Relaxed structures: Pm-3m Ni3Si(110) on I-42d CuBS2(101)

3 cells of Ni3Si(110) on 2 of CuBS2(101), with [1-10] along [010]; the film is strained by +1.7% and −0.8% in the plane and +0.0% along its normal. The learned potential PET-MAD placed the film on the substrate, for up to three pairs of terminations. DFT then relaxed up to 6 Å on each side of the interface, with the rest of the substrate held and the rest of the film rigid, and the same atoms of each slab alone.

The interface (20 B, 20 Cu, 45 Ni, 40 S and 15 Si atoms), relaxed in r2SCAN+rVV10:
140
Lattice="4.9743 0 0 0 10.2938 0 0 0 46.08" pbc="T T F"
S 1.211 3.147 6.598
S 3.699 8.294 6.598
S 3.466 1.064 7.227
S 0.979 6.211 7.227
B 0.268 4.503 7.415
B 2.755 9.65 7.415
B 2.464 2.561 7.903
B 4.951 7.708 7.903
S 3.653 4.152 8.245
S 1.166 9.299 8.245
Cu 4.912 0.728 8.973
Cu 2.424 5.875 8.973
S 1.515 2.241 9.561
S 4.003 7.388 9.561
Cu 0.007 3.855 10.054
Cu 2.494 9.002 10.054
S 3.728 0.425 10.868
S 1.241 5.572 10.868
B 2.484 1.873 11.186
B 4.971 7.02 11.186
S 3.468 3.468 11.722
S 0.981 8.615 11.722
B 2.487 5.055 12.266
B 0 10.202 12.266
S 1.244 1.368 12.581
S 3.731 6.515 12.581
Cu 0 3.083 13.355
Cu 2.487 8.229 13.355
S 1.507 4.67 13.899
S 3.994 9.817 13.899
Cu 2.487 1.11 14.444
Cu 0 6.257 14.444
S 3.731 2.824 15.218
S 1.244 7.971 15.218
B 2.487 4.284 15.533
B 0 9.431 15.533
S 0.981 0.725 16.077
S 3.468 5.872 16.077
B 0 2.312 16.621
B 2.487 7.459 16.621
S 1.244 3.772 16.936
S 3.731 8.919 16.936
Cu 2.487 0.339 17.71
Cu 0 5.486 17.71
S 3.994 1.927 18.255
S 1.507 7.073 18.255
Cu 2.487 3.514 18.799
Cu 0 8.661 18.799
S 1.244 0.081 19.573
S 3.731 5.228 19.573
B 0 1.541 19.888
B 2.487 6.688 19.888
S 0.981 3.128 20.432
S 3.468 8.275 20.432
B 0 4.716 20.976
B 2.487 9.863 20.976
S 3.731 1.029 21.291
S 1.244 6.176 21.291
Cu 2.487 2.743 22.065
Cu 0 7.89 22.065
S 4.016 4.321 22.63
S 1.493 9.505 22.563
Cu 4.92 0.769 23.196
Cu 2.402 5.818 23.2
S 3.664 7.574 23.807
S 1.254 2.439 23.959
B 2.487 9.102 24.151
B 0.02 3.908 24.27
S 3.455 0.34 24.872
S 0.982 5.465 24.941
B 4.925 7.122 25.162
B 2.458 1.972 25.394
S 1.154 8.627 25.422
S 3.755 3.414 25.654
Cu 4.315 9.641 26.737
S 4.124 7.235 26.907
Cu 1.562 5.008 27.247
S 1.788 1.697 27.269
Cu 4.053 4.803 27.419
Cu 1.96 8.619 27.453
Ni 0.561 0.186 28.64
Ni 3.004 0.278 28.617
Ni 0.514 3.073 28.604
Ni 2.933 6.644 28.615
Ni 0.402 6.788 28.631
Ni 2.924 3.05 28.683
Si 4.242 8.635 29.702
Si 4.231 4.947 29.813
Ni 1.693 4.979 29.769
Ni 1.795 8.515 29.802
Si 4.257 1.641 29.985
Ni 1.732 1.625 30.164
Ni 3.01 6.747 30.999
Ni 0.525 6.784 31.024
Ni 0.475 3.383 31.09
Ni 2.996 3.4 31.111
Ni 0.502 10.126 31.079
Ni 3.021 10.16 31.078
Si 1.749 5.088 32.245
Ni 4.248 1.613 32.314
Ni 4.251 5.09 32.304
Ni 4.232 8.444 32.279
Si 1.764 8.453 32.267
Si 1.765 1.615 32.395
Ni 0.521 3.348 33.514
Ni 3.01 3.35 33.525
Ni 0.518 6.772 33.511
Ni 2.986 6.761 33.498
Ni 0.513 10.171 33.51
Ni 3.004 10.177 33.515
Ni 1.759 1.617 34.733
Si 4.246 1.617 34.733
Ni 1.759 5.048 34.733
Si 4.246 5.048 34.733
Ni 1.759 8.479 34.733
Si 4.246 8.479 34.733
Ni 0.521 3.332 35.953
Ni 2.997 3.332 35.951
Ni 0.521 6.763 35.953
Ni 2.997 6.763 35.951
Ni 0.521 10.194 35.953
Ni 2.997 10.195 35.951
Ni 4.245 1.617 37.121
Ni 4.245 5.049 37.121
Ni 4.245 8.48 37.121
Si 1.761 1.618 37.174
Si 1.761 5.049 37.174
Si 1.761 8.48 37.174
Ni 0.501 3.333 38.43
Ni 3.01 3.333 38.428
Ni 0.501 6.764 38.43
Ni 3.01 6.764 38.428
Ni 0.501 10.195 38.43
Ni 3.01 10.196 38.428
Si 4.242 1.617 39.434
Si 4.242 5.049 39.434
Si 4.242 8.48 39.434
Ni 1.757 1.617 39.531
Ni 1.757 5.048 39.531
Ni 1.757 8.48 39.531

The strained slab of Pm-3m Ni3Si(110) alone (45 Ni and 15 Si atoms), relaxed in r2SCAN+rVV10:
60
Lattice="4.9743 0 0 0 10.2938 0 0 0 24" pbc="T T F"
Ni 0.497 3.327 6.596
Ni 3.038 3.327 6.596
Ni 0.497 6.759 6.596
Ni 3.038 6.759 6.596
Ni 0.497 10.19 6.596
Ni 3.038 10.19 6.596
Ni 1.766 1.611 7.73
Si 4.254 1.612 7.654
Ni 1.766 5.043 7.73
Si 4.254 5.043 7.654
Ni 1.766 8.474 7.73
Si 4.254 8.474 7.654
Ni 0.527 3.327 8.956
Ni 3.006 3.327 8.956
Ni 0.527 6.758 8.956
Ni 3.006 6.758 8.956
Ni 0.527 10.19 8.956
Ni 3.006 10.19 8.956
Ni 4.254 1.611 10.144
Ni 4.254 5.043 10.144
Ni 4.254 8.474 10.144
Si 1.767 1.611 10.153
Si 1.767 5.043 10.153
Si 1.767 8.474 10.153
Ni 0.523 3.327 11.38
Ni 3.009 3.327 11.378
Ni 0.523 6.758 11.38
Ni 3.009 6.758 11.378
Ni 0.523 10.19 11.38
Ni 3.009 10.19 11.378
Ni 1.767 1.611 12.591
Si 4.254 1.611 12.591
Ni 1.767 5.042 12.591
Si 4.254 5.042 12.591
Ni 1.767 8.474 12.591
Si 4.254 8.474 12.591
Ni 0.529 3.327 13.811
Ni 3.005 3.327 13.809
Ni 0.529 6.758 13.811
Ni 3.005 6.758 13.809
Ni 0.529 10.189 13.811
Ni 3.005 10.189 13.809
Si 1.769 1.612 15.032
Ni 4.253 1.612 14.979
Si 1.769 5.043 15.032
Ni 4.253 5.043 14.979
Si 1.769 8.475 15.032
Ni 4.253 8.475 14.979
Ni 0.509 3.327 16.288
Ni 3.018 3.328 16.286
Ni 0.509 6.759 16.288
Ni 3.018 6.759 16.286
Ni 0.509 10.19 16.288
Ni 3.018 10.19 16.286
Si 4.251 1.612 17.292
Si 4.251 5.043 17.292
Si 4.251 8.475 17.292
Ni 1.765 1.612 17.389
Ni 1.765 5.043 17.389
Ni 1.765 8.474 17.389

The interface (20 B, 20 Cu, 45 Ni, 40 S and 15 Si atoms), relaxed in r2SCAN+rVV10:
140
Lattice="4.9743 0 0 0 10.2938 0 0 0 48" pbc="T T F"
S 1.211 3.147 7.278
S 3.699 8.294 7.278
S 3.466 1.064 7.907
S 0.979 6.211 7.907
B 0.268 4.503 8.095
B 2.755 9.65 8.095
B 2.464 2.561 8.583
B 4.951 7.708 8.583
S 3.653 4.152 8.925
S 1.166 9.299 8.925
Cu 4.912 0.728 9.653
Cu 2.424 5.875 9.653
S 1.515 2.241 10.241
S 4.003 7.388 10.241
Cu 0.007 3.855 10.735
Cu 2.494 9.002 10.735
S 3.728 0.425 11.548
S 1.241 5.572 11.548
B 2.484 1.873 11.867
B 4.971 7.02 11.867
S 3.468 3.468 12.402
S 0.981 8.615 12.402
B 2.487 5.055 12.947
B 0 10.202 12.947
S 1.244 1.368 13.261
S 3.731 6.515 13.261
Cu 0 3.083 14.035
Cu 2.487 8.229 14.035
S 1.507 4.67 14.58
S 3.994 9.817 14.58
Cu 2.487 1.11 15.124
Cu 0 6.257 15.124
S 3.731 2.824 15.899
S 1.244 7.971 15.899
B 2.487 4.284 16.213
B 0 9.431 16.213
S 0.981 0.725 16.757
S 3.468 5.872 16.757
B 0 2.312 17.302
B 2.487 7.459 17.302
S 1.244 3.772 17.616
S 3.731 8.919 17.616
Cu 2.487 0.339 18.39
Cu 0 5.486 18.39
S 3.994 1.927 18.935
S 1.507 7.073 18.935
Cu 2.487 3.514 19.479
Cu 0 8.661 19.479
S 1.244 0.081 20.254
S 3.731 5.228 20.254
B 0 1.541 20.568
B 2.487 6.688 20.568
S 0.981 3.128 21.112
S 3.468 8.275 21.112
B 0 4.716 21.657
B 2.487 9.863 21.657
S 3.731 1.029 21.971
S 1.244 6.176 21.971
Cu 2.487 2.743 22.745
Cu 0 7.89 22.745
S 3.985 4.339 23.269
S 1.514 9.48 23.319
Cu 4.911 0.713 23.86
Cu 2.43 5.878 23.867
S 1.195 2.442 24.541
S 3.7 7.612 24.545
B 4.961 3.945 24.896
B 2.495 9.081 24.966
S 0.992 5.466 25.542
S 3.493 0.343 25.568
B 2.442 1.97 25.918
B 4.942 7.063 25.892
S 3.612 3.485 26.216
S 1.199 8.557 26.362
S 3.971 6.723 27.513
Cu 4.823 0.009 27.562
S 1.564 1.639 27.61
Cu 4.885 3.043 27.978
Cu 2.454 8.323 28.447
Cu 2.463 5.095 28.608
Ni 4.932 5.319 28.926
Ni 4.922 8.153 28.897
Ni 3.132 1.525 29.072
Ni 1.399 3.296 29.905
Ni 1.387 10.108 29.856
Si 3.947 9.969 29.951
Si 3.892 3.415 30.084
Ni 1.464 6.737 30.159
Si 3.84 6.742 30.301
Ni 4.925 1.54 31.002
Ni 2.664 4.958 31.212
Ni 2.665 8.518 31.186
Ni 2.426 1.553 31.346
Ni 0.198 4.974 31.302
Ni 0.199 8.478 31.3
Si 1.362 3.275 32.444
Ni 3.855 3.247 32.464
Si 1.375 6.726 32.519
Ni 3.848 6.726 32.528
Si 1.357 10.158 32.459
Ni 3.853 10.183 32.462
Ni 0.188 1.573 33.607
Ni 0.11 4.989 33.707
Ni 2.593 4.987 33.684
Ni 0.11 8.449 33.709
Ni 2.591 8.453 33.68
Ni 2.661 1.572 33.754
Ni 1.363 3.288 34.918
Si 3.85 3.288 34.918
Ni 1.363 6.719 34.918
Si 3.85 6.719 34.918
Ni 1.363 10.151 34.918
Si 3.85 10.151 34.918
Ni 0.105 1.573 36.109
Ni 0.105 5.004 36.109
Ni 0.105 8.435 36.109
Ni 2.587 1.572 36.154
Ni 2.587 5.004 36.154
Ni 2.587 8.435 36.154
Ni 3.838 3.289 37.335
Ni 3.838 6.72 37.335
Ni 3.838 10.151 37.335
Si 1.373 3.289 37.357
Si 1.373 6.72 37.357
Si 1.373 10.152 37.357
Ni 0.187 1.573 38.501
Ni 0.187 5.004 38.501
Ni 0.187 8.435 38.501
Ni 2.649 1.573 38.662
Ni 2.649 5.004 38.662
Ni 2.649 8.435 38.662
Si 3.793 3.29 39.689
Si 3.793 6.722 39.689
Si 3.793 10.153 39.689
Ni 1.333 3.29 39.792
Ni 1.333 6.721 39.792
Ni 1.333 10.152 39.792
Ni 4.679 1.574 40.775
Ni 4.679 5.006 40.775
Ni 4.679 8.437 40.775

The strained slab of Pm-3m Ni3Si(110) alone (45 Ni and 15 Si atoms), relaxed in r2SCAN+rVV10:
60
Lattice="4.9743 0 0 0 10.2938 0 0 0 25.6" pbc="T T F"
Ni 4.705 1.588 6.933
Ni 4.701 5.008 6.935
Ni 4.699 8.452 6.936
Ni 1.334 3.3 7.908
Ni 1.331 6.731 7.906
Ni 1.333 10.163 7.908
Si 3.784 3.298 8.017
Si 3.793 6.73 8.014
Si 3.787 10.167 8.016
Ni 2.639 1.584 9.046
Ni 2.643 5.018 9.041
Ni 2.645 8.446 9.038
Ni 0.182 1.585 9.2
Ni 0.185 5.015 9.201
Ni 0.187 8.448 9.202
Si 1.373 3.3 10.359
Ni 3.834 3.301 10.373
Si 1.373 6.732 10.358
Ni 3.835 6.732 10.372
Si 1.373 10.163 10.359
Ni 3.834 10.162 10.372
Ni 0.111 1.585 11.593
Ni 2.59 1.584 11.568
Ni 0.11 5.016 11.594
Ni 2.589 5.017 11.566
Ni 0.109 8.447 11.595
Ni 2.587 8.447 11.565
Ni 1.364 3.3 12.804
Si 3.851 3.3 12.804
Ni 1.364 6.731 12.804
Si 3.851 6.731 12.804
Ni 1.364 10.163 12.804
Si 3.851 10.163 12.804
Ni 0.106 1.585 13.996
Ni 2.588 1.584 14.041
Ni 0.106 5.016 13.996
Ni 2.588 5.016 14.041
Ni 0.106 8.447 13.996
Ni 2.588 8.447 14.041
Si 1.374 3.301 15.243
Ni 3.839 3.301 15.222
Si 1.374 6.732 15.243
Ni 3.839 6.732 15.222
Si 1.374 10.164 15.243
Ni 3.839 10.163 15.222
Ni 0.187 1.585 16.387
Ni 0.187 5.016 16.387
Ni 0.187 8.447 16.387
Ni 2.65 1.585 16.548
Ni 2.65 5.016 16.548
Ni 2.65 8.447 16.548
Si 3.794 3.302 17.576
Si 3.794 6.734 17.576
Si 3.794 10.165 17.576
Ni 1.334 3.302 17.678
Ni 1.334 6.733 17.678
Ni 1.334 10.164 17.678
Ni 4.68 1.586 18.662
Ni 4.68 5.018 18.662
Ni 4.68 8.449 18.662

The interface (20 B, 20 Cu, 45 Ni, 40 S and 15 Si atoms), relaxed in r2SCAN+rVV10:
140
Lattice="4.9743 0 0 0 10.2938 0 0 0 46.08" pbc="T T F"
S 1.211 3.147 6.567
S 3.699 8.294 6.567
S 3.466 1.064 7.196
S 0.979 6.211 7.196
B 0.268 4.503 7.384
B 2.755 9.65 7.384
B 2.464 2.561 7.872
B 4.951 7.708 7.872
S 3.653 4.152 8.214
S 1.166 9.299 8.214
Cu 4.912 0.728 8.942
Cu 2.424 5.875 8.942
S 1.515 2.241 9.529
S 4.003 7.388 9.529
Cu 0.007 3.855 10.023
Cu 2.494 9.002 10.023
S 3.728 0.425 10.837
S 1.241 5.572 10.837
B 2.484 1.873 11.155
B 4.971 7.02 11.155
S 3.468 3.468 11.691
S 0.981 8.615 11.691
B 2.487 5.055 12.235
B 0 10.202 12.235
S 1.244 1.368 12.549
S 3.731 6.515 12.549
Cu 0 3.083 13.324
Cu 2.487 8.229 13.324
S 1.507 4.67 13.868
S 3.994 9.817 13.868
Cu 2.487 1.11 14.413
Cu 0 6.257 14.413
S 3.731 2.824 15.187
S 1.244 7.971 15.187
B 2.487 4.284 15.501
B 0 9.431 15.501
S 0.981 0.725 16.046
S 3.468 5.872 16.046
B 0 2.312 16.59
B 2.487 7.459 16.59
S 1.244 3.772 16.904
S 3.731 8.919 16.904
Cu 2.487 0.339 17.679
Cu 0 5.486 17.679
S 3.994 1.927 18.223
S 1.507 7.073 18.223
Cu 2.487 3.514 18.768
Cu 0 8.661 18.768
S 1.244 0.081 19.542
S 3.731 5.228 19.542
B 0 1.541 19.856
B 2.487 6.688 19.856
S 0.981 3.128 20.401
S 3.468 8.275 20.401
B 0 4.716 20.945
B 2.487 9.863 20.945
S 3.731 1.029 21.259
S 1.244 6.176 21.259
Cu 2.487 2.743 22.034
Cu 0 7.89 22.034
S 3.994 4.333 22.582
S 1.497 9.495 22.571
Cu 4.91 0.752 23.151
Cu 2.416 5.85 23.178
S 3.691 7.61 23.791
S 1.217 2.448 23.863
B 4.949 3.905 24.223
B 2.475 9.088 24.191
S 3.455 0.35 24.827
S 0.967 5.458 24.888
B 4.958 7.121 25.145
B 2.433 1.962 25.306
S 3.691 3.384 25.585
S 1.201 8.584 25.558
Cu 4.885 10.248 26.594
S 3.843 6.825 26.667
S 1.418 1.733 26.927
Cu 3.133 4.758 27.308
Cu 0.704 5.128 27.362
Cu 2.739 8.654 27.379
Ni 1.658 0.141 28.469
Ni 1.664 3.246 28.545
Ni 1.786 6.823 28.846
Si 4.131 10.237 28.798
Si 4.258 3.346 28.906
Si 4.391 6.89 28.858
Ni 3.02 5.048 29.819
Ni 0.471 1.642 29.947
Ni 2.98 1.67 29.889
Ni 0.526 5.045 29.867
Ni 0.534 8.647 29.851
Ni 2.986 8.591 29.867
Si 1.746 3.39 31.118
Ni 4.233 6.832 31.113
Si 1.75 10.258 31.136
Ni 4.227 3.382 31.194
Si 1.737 6.824 31.165
Ni 4.211 10.259 31.172
Ni 0.492 5.121 32.337
Ni 2.977 5.125 32.318
Ni 0.494 8.535 32.34
Ni 2.978 8.523 32.341
Ni 0.488 1.671 32.377
Ni 2.967 1.68 32.356
Ni 1.74 3.403 33.552
Si 4.225 3.397 33.608
Ni 1.739 6.822 33.574
Si 4.228 6.826 33.585
Ni 1.742 10.247 33.563
Si 4.223 10.251 33.593
Ni 0.496 1.677 34.791
Ni 2.983 1.677 34.791
Ni 0.496 5.108 34.791
Ni 2.983 5.108 34.791
Ni 0.496 8.539 34.791
Ni 2.983 8.539 34.791
Si 1.741 3.394 36.008
Ni 4.227 3.393 36.009
Si 1.741 6.825 36.008
Ni 4.227 6.824 36.009
Si 1.741 10.256 36.008
Ni 4.227 10.256 36.009
Ni 0.496 1.678 37.2
Ni 2.98 1.677 37.198
Ni 0.496 5.109 37.2
Ni 2.98 5.109 37.198
Ni 0.496 8.54 37.2
Ni 2.98 8.54 37.198
Ni 1.74 3.393 38.421
Ni 1.74 6.825 38.421
Ni 1.74 10.256 38.421
Si 4.23 3.395 38.498
Si 4.23 6.826 38.498
Si 4.23 10.257 38.498
Ni 0.459 1.677 39.56
Ni 3.027 1.678 39.556
Ni 0.459 5.108 39.56
Ni 3.027 5.109 39.556
Ni 0.459 8.539 39.56
Ni 3.027 8.541 39.556

The strained slab of Pm-3m Ni3Si(110) alone (45 Ni and 15 Si atoms), relaxed in r2SCAN+rVV10:
60
Lattice="4.9743 0 0 0 10.2938 0 0 0 24" pbc="T T F"
Ni 1.741 3.401 6.588
Ni 1.741 6.832 6.588
Ni 1.741 10.264 6.588
Si 4.228 3.401 6.711
Si 4.228 6.832 6.711
Si 4.228 10.264 6.711
Ni 0.487 1.686 7.692
Ni 2.994 1.686 7.693
Ni 0.487 5.117 7.692
Ni 2.994 5.117 7.693
Ni 0.487 8.548 7.692
Ni 2.994 8.548 7.693
Si 1.742 3.401 8.957
Ni 4.228 3.401 9.013
Si 1.742 6.832 8.957
Ni 4.228 6.832 9.013
Si 1.742 10.264 8.957
Ni 4.228 10.264 9.013
Ni 0.504 1.685 10.176
Ni 2.979 1.685 10.176
Ni 0.504 5.117 10.176
Ni 2.979 5.117 10.176
Ni 0.504 8.548 10.176
Ni 2.979 8.548 10.176
Ni 1.741 3.401 11.397
Si 4.229 3.401 11.427
Ni 1.741 6.832 11.397
Si 4.229 6.832 11.427
Ni 1.741 10.263 11.397
Si 4.229 10.263 11.427
Ni 0.497 1.685 12.62
Ni 2.984 1.685 12.62
Ni 0.497 5.116 12.62
Ni 2.984 5.116 12.62
Ni 0.497 8.547 12.62
Ni 2.984 8.547 12.62
Si 1.742 3.401 13.837
Ni 4.228 3.401 13.838
Si 1.742 6.833 13.837
Ni 4.228 6.832 13.838
Si 1.742 10.264 13.837
Ni 4.228 10.264 13.838
Ni 0.497 1.686 15.03
Ni 2.981 1.686 15.027
Ni 0.497 5.117 15.03
Ni 2.981 5.117 15.027
Ni 0.497 8.548 15.03
Ni 2.981 8.548 15.027
Ni 1.741 3.401 16.25
Ni 1.741 6.833 16.25
Ni 1.741 10.264 16.25
Si 4.231 3.403 16.328
Si 4.231 6.834 16.328
Si 4.231 10.265 16.328
Ni 0.46 1.685 17.389
Ni 3.029 1.686 17.385
Ni 0.46 5.116 17.389
Ni 3.029 5.117 17.385
Ni 0.46 8.547 17.389
Ni 3.029 8.549 17.385
